Relaxed structures: P42/nmc ZrO2(101) on R-3 YI3(0001)

2 cells of ZrO2(101) on 1 of YI3(0001), with [010] along [1-210]; the film is strained by +4.4% and +2.8% in the plane and −3.3% along its normal. The learned potential PET-MAD placed the film on the substrate, for up to three pairs of terminations. DFT then relaxed up to 6 Å on each side of the interface, with the rest of the substrate held and the rest of the film rigid, and the same atoms of each slab alone.

The interface (18 I, 56 O, 6 Y and 28 Zr atoms), relaxed in r2SCAN+rVV10:
108
Lattice="7.5077 0 0 -3.7538 6.5019 0 0 0 53.76" pbc="T T F"
I -1.175 2.163 7.458
I 2.461 4.402 7.46
I -1.295 6.431 7.463
Y -0.007 4.33 9.213
Y 3.748 6.497 9.22
I 1.173 2.166 10.967
I -2.468 4.397 10.969
I 1.287 6.433 10.97
I 2.575 0.005 14.42
I 6.215 2.228 14.42
I 2.471 4.269 14.42
Y 3.754 2.167 16.184
Y 0 4.335 16.166
I 1.283 2.233 17.929
I -2.461 4.274 17.929
I 1.178 6.496 17.929
I 2.496 0.06 21.35
I 6.271 2.138 21.355
I 2.548 4.37 21.388
Y 0.034 0.032 23.116
Y 3.78 2.184 23.077
I 4.973 4.344 24.812
I 5.11 0.171 24.916
I 1.396 2.035 24.925
O -0.563 2.729 27.31
O 1.99 4.935 27.573
O 3.724 2.392 27.664
O -1.792 5.448 27.818
Zr 3.848 4.395 28.189
Zr 0.15 4.347 28.302
Zr 5.763 1.47 28.396
Zr 2.173 1.002 28.459
O 0.065 0.473 28.819
O 4.044 0.159 28.87
O 1.535 2.875 29.205
O 5.522 3.233 29.32
O 3.45 4.673 30.144
O 0.014 4.568 30.393
O 2.076 0.711 30.536
O 5.771 0.963 30.628
Zr -3.62 6.481 31.055
Zr 0.259 6.476 31.09
Zr 1.961 3.296 31.176
Zr -1.706 3.234 31.304
O 0.128 2.358 31.733
O 3.817 2.459 31.685
O -2.045 5.111 32.021
O 1.884 5.194 32.031
O 0.041 0.182 33.137
O 3.795 0.182 33.137
O 1.926 2.908 33.461
O 5.68 2.908 33.461
Zr 0.047 2.066 33.948
Zr 3.801 2.066 33.948
Zr -1.83 5.358 34.071
Zr 1.924 5.358 34.071
O 0.045 4.511 34.559
O 3.799 4.511 34.559
O 1.926 0.737 34.882
O 5.68 0.737 34.882
O 0.041 2.285 35.999
O 3.795 2.285 35.999
O -1.828 5.011 36.322
O 1.926 5.011 36.322
Zr 0.047 4.168 36.809
Zr 3.801 4.168 36.809
Zr 1.924 0.959 36.933
Zr 5.678 0.959 36.933
O 0.045 0.111 37.42
O 3.799 0.111 37.42
O 1.926 2.839 37.744
O 5.679 2.839 37.744
O 0.041 4.387 38.86
O 3.795 4.387 38.86
O 1.926 0.612 39.183
O 5.68 0.612 39.183
Zr 0.047 6.271 39.67
Zr 3.801 6.271 39.67
Zr 1.924 3.061 39.794
Zr 5.678 3.061 39.794
O 0.045 2.214 40.282
O 3.799 2.214 40.282
O -1.828 4.942 40.605
O 1.926 4.942 40.605
O -3.705 6.463 41.722
O 0.049 6.463 41.722
O 1.924 2.702 42.03
O 5.678 2.702 42.03
Zr 0.047 1.848 42.504
Zr 3.801 1.848 42.504
Zr -1.83 5.173 42.669
Zr 1.924 5.173 42.669
O 0.048 4.301 43.164
O 3.802 4.301 43.164
O 1.927 0.548 43.47
O 5.681 0.548 43.47
O 0.052 2.072 44.528
O 3.806 2.072 44.528
O -1.828 4.733 44.83
O 1.926 4.733 44.83
Zr 0.047 3.923 45.31
Zr 3.801 3.923 45.31
Zr 1.929 0.805 45.522
Zr 5.683 0.805 45.522
O 0.051 6.35 46.002
O 3.805 6.35 46.002
O 1.933 2.646 46.297
O 5.687 2.646 46.297

The strained slab of P42/nmc ZrO2(101) alone (56 O and 28 Zr atoms), relaxed in r2SCAN+rVV10:
84
Lattice="7.5077 0 0 -3.7538 6.5019 0 0 0 32" pbc="T T F"
O -0.519 2.711 6.537
O 1.994 5.04 6.746
O 3.72 2.363 6.774
O -1.852 5.426 7
Zr 3.802 4.337 7.393
Zr 0.165 4.364 7.448
Zr 5.764 1.448 7.601
Zr 2.168 1.006 7.654
O 4.016 0.163 8.07
O 0.081 0.546 8.077
O 1.649 2.937 8.349
O 5.443 3.186 8.518
O 3.455 4.703 9.351
O -0.002 4.539 9.528
O 2.083 0.759 9.739
O 5.746 0.939 9.836
Zr 0.141 0.008 10.242
Zr 0.235 6.433 10.284
Zr 1.973 3.291 10.364
Zr -1.715 3.233 10.492
O 0.126 2.356 10.907
O 3.819 2.489 10.899
O -1.994 5.129 11.199
O 1.837 5.169 11.226
O 0.039 0.18 12.328
O 3.793 0.18 12.328
O 1.924 2.906 12.652
O 5.678 2.906 12.652
Zr 0.045 2.064 13.139
Zr 3.799 2.064 13.139
Zr -1.832 5.356 13.262
Zr 1.922 5.356 13.262
O 0.043 4.509 13.75
O 3.797 4.509 13.75
O 1.924 0.735 14.073
O 5.678 0.735 14.073
O 0.039 2.283 15.189
O 3.793 2.283 15.189
O -1.83 5.009 15.513
O 1.924 5.009 15.513
Zr 0.045 4.167 16
Zr 3.799 4.167 16
Zr 1.922 0.957 16.123
Zr 5.676 0.957 16.123
O 0.043 0.11 16.611
O 3.797 0.11 16.611
O 1.924 2.838 16.934
O 5.678 2.838 16.934
O 0.039 4.386 18.05
O 3.793 4.386 18.05
O 1.924 0.61 18.374
O 5.678 0.61 18.374
Zr 0.045 6.269 18.861
Zr 3.799 6.269 18.861
Zr 1.922 3.06 18.984
Zr 5.676 3.06 18.984
O 0.043 2.213 19.472
O 3.797 2.213 19.472
O -1.83 4.941 19.795
O 1.924 4.941 19.795
O -3.707 6.462 20.913
O 0.047 6.462 20.913
O 1.922 2.701 21.221
O 5.676 2.701 21.221
Zr 0.045 1.847 21.695
Zr 3.799 1.847 21.695
Zr -1.832 5.172 21.859
Zr 1.922 5.172 21.859
O 0.046 4.299 22.355
O 3.8 4.299 22.355
O 1.925 0.546 22.661
O 5.679 0.546 22.661
O 0.05 2.071 23.719
O 3.804 2.071 23.719
O -1.83 4.731 24.021
O 1.924 4.731 24.021
Zr 0.045 3.921 24.501
Zr 3.799 3.921 24.501
Zr 1.927 0.804 24.713
Zr 5.681 0.804 24.713
O 0.049 6.348 25.193
O 3.803 6.348 25.193
O 1.931 2.645 25.488
O 5.685 2.645 25.488
